Relaxed structures: P-3m1 BaMg2Sb2(10-11) on Cmcm InI(010)

2 cells of BaMg2Sb2(10-11) on 4 of InI(010), with [1-210] along [100]; the film is strained by +3.1% and +1.6% in the plane and −0.7% along its normal. The learned potential PET-MAD placed the film on the substrate, for up to three pairs of terminations. DFT then relaxed up to 6 Å on each side of the interface, with the rest of the substrate held and the rest of the film rigid, and the same atoms of each slab alone.

The interface (12 Ba, 32 I, 32 In, 24 Mg and 24 Sb atoms), relaxed in r2SCAN+rVV10:
124
Lattice="0 4.8519 0 -18.844 0 0 0 0 60.48" pbc="T T F"
In -17.658 4.851 7.828
In -12.947 4.851 7.828
In -8.236 4.851 7.828
In -3.525 4.851 7.828
I -15.3 2.431 8.401
I -10.589 2.431 8.401
I -5.878 2.431 8.401
I -1.167 2.431 8.401
I -17.663 0 11.037
I -12.951 0 11.037
I -8.241 0 11.037
I -3.53 0 11.037
In -15.317 2.416 11.616
In -10.606 2.416 11.616
In -5.895 2.416 11.616
In -1.184 2.416 11.616
In -17.666 2.426 14.131
In -12.955 2.426 14.131
In -8.244 2.426 14.131
In -3.533 2.426 14.131
I -15.311 0 14.72
I -10.6 0 14.72
I -5.889 0 14.72
I -1.178 0 14.72
I -17.666 2.426 17.339
I -12.955 2.426 17.339
I -8.244 2.426 17.339
I -3.533 2.426 17.339
In -15.311 0 17.927
In -10.6 0 17.927
In -5.889 0 17.927
In -1.178 0 17.927
In -17.666 0 20.446
In -12.955 0 20.446
In -8.244 0 20.446
In -3.533 0 20.446
I -15.311 2.426 21.034
I -10.6 2.426 21.034
I -5.889 2.426 21.034
I -1.178 2.426 21.034
I -17.666 0 23.653
I -12.955 0 23.653
I -8.244 0 23.653
I -3.533 0 23.653
In -15.311 2.426 24.242
In -10.6 2.426 24.242
In -5.889 2.426 24.242
In -1.178 2.426 24.242
In -8.204 2.345 26.749
In -13.018 2.413 26.798
In -3.597 2.487 26.799
In -17.625 2.561 26.753
I -1.177 0.043 27.194
I -10.599 4.819 27.194
I -15.315 0.013 27.386
I -5.899 4.848 27.377
I -8.253 2.289 30.148
I -17.676 2.549 30.149
I -13.009 2.387 30.248
I -3.587 2.451 30.245
In -1.219 0.249 30.464
In -10.638 4.587 30.464
In -5.918 0.119 30.88
In -15.339 4.715 30.884
Mg -8.703 1.383 33.025
Mg -18.126 3.456 33.026
Sb -0.687 1.069 33.669
Ba -12.767 1.292 33.715
Ba -3.346 3.545 33.715
Sb -10.109 3.769 33.669
Sb -6.026 1.246 34.018
Sb -15.448 3.592 34.019
Mg -16.841 1.133 34.917
Mg -7.418 3.705 34.917
Mg -1.208 1.171 36.496
Mg -10.63 3.67 36.496
Sb -12.072 1.234 37.233
Sb -2.65 3.603 37.233
Ba -5.305 1.199 37.482
Ba -14.727 3.636 37.482
Sb -17.399 1.209 37.72
Sb -7.977 3.635 37.72
Mg -9.418 1.215 38.536
Mg -18.84 3.641 38.536
Mg -12.547 1.192 40.108
Mg -3.124 3.617 40.108
Sb -4.564 1.193 40.922
Sb -13.986 3.619 40.922
Ba -16.659 1.2 41.151
Ba -7.237 3.626 41.151
Sb -9.907 1.209 41.382
Sb -0.485 3.635 41.382
Mg -1.926 1.215 42.199
Mg -11.348 3.641 42.199
Mg -5.054 1.192 43.77
Mg -14.476 3.617 43.77
Sb -15.916 1.193 44.584
Sb -6.495 3.619 44.584
Ba -9.166 1.2 44.813
Ba -18.588 3.626 44.813
Sb -2.415 1.209 45.045
Sb -11.837 3.635 45.045
Mg -13.278 1.215 45.861
Mg -3.856 3.641 45.861
Mg -16.407 1.192 47.432
Mg -6.984 3.617 47.432
Sb -8.425 1.193 48.246
Sb -17.846 3.619 48.246
Ba -1.675 1.2 48.475
Ba -11.097 3.626 48.475
Sb -13.77 1.197 48.728
Sb -4.348 3.623 48.728
Mg -5.805 1.196 49.524
Mg -15.227 3.622 49.524
Mg -9.008 1.198 51.048
Mg -18.43 3.624 51.048
Sb -0.95 1.198 51.935
Sb -10.372 3.624 51.935
Ba -13 1.195 52.142
Ba -3.578 3.621 52.142
Sb -6.261 1.196 52.378
Sb -15.683 3.622 52.378
Mg -17.096 1.198 52.671
Mg -7.674 3.624 52.671

The strained slab of P-3m1 BaMg2Sb2(10-11) alone (12 Ba, 24 Mg and 24 Sb atoms), relaxed in r2SCAN+rVV10:
60
Lattice="0 4.8519 0 -18.844 0 0 0 0 33.6" pbc="T T F"
Mg -8.715 1.205 7.126
Mg -18.137 3.631 7.126
Sb -0.707 1.205 7.391
Sb -10.129 3.631 7.391
Ba -12.791 1.204 7.642
Ba -3.369 3.63 7.642
Sb -5.996 1.205 7.818
Sb -15.418 3.631 7.818
Mg -16.784 1.205 8.728
Mg -7.362 3.631 8.728
Mg -1.176 1.206 10.252
Mg -10.598 3.632 10.252
Sb -12.049 1.204 11.052
Sb -2.627 3.63 11.052
Ba -5.309 1.203 11.299
Ba -14.731 3.629 11.299
Sb -17.388 1.207 11.534
Sb -7.966 3.633 11.534
Mg -9.407 1.213 12.35
Mg -18.829 3.639 12.35
Mg -12.536 1.189 13.922
Mg -3.114 3.615 13.922
Sb -4.554 1.191 14.736
Sb -13.976 3.617 14.736
Ba -16.648 1.198 14.965
Ba -7.226 3.624 14.965
Sb -9.896 1.207 15.197
Sb -0.474 3.633 15.197
Mg -1.915 1.213 16.013
Mg -11.337 3.639 16.013
Mg -5.044 1.189 17.584
Mg -14.466 3.615 17.584
Sb -15.906 1.191 18.398
Sb -6.484 3.617 18.398
Ba -9.156 1.198 18.627
Ba -18.578 3.624 18.627
Sb -2.404 1.207 18.859
Sb -11.826 3.633 18.859
Mg -13.268 1.213 19.675
Mg -3.845 3.639 19.675
Mg -16.396 1.189 21.246
Mg -6.974 3.615 21.246
Sb -8.414 1.191 22.06
Sb -17.836 3.617 22.06
Ba -1.664 1.198 22.29
Ba -11.086 3.624 22.29
Sb -13.759 1.195 22.543
Sb -4.337 3.621 22.543
Mg -5.794 1.194 23.338
Mg -15.216 3.62 23.338
Mg -8.998 1.196 24.862
Mg -18.42 3.622 24.862
Sb -0.94 1.196 25.749
Sb -10.361 3.622 25.749
Ba -12.99 1.193 25.957
Ba -3.567 3.619 25.957
Sb -6.251 1.194 26.192
Sb -15.673 3.62 26.192
Mg -17.085 1.196 26.485
Mg -7.663 3.622 26.485
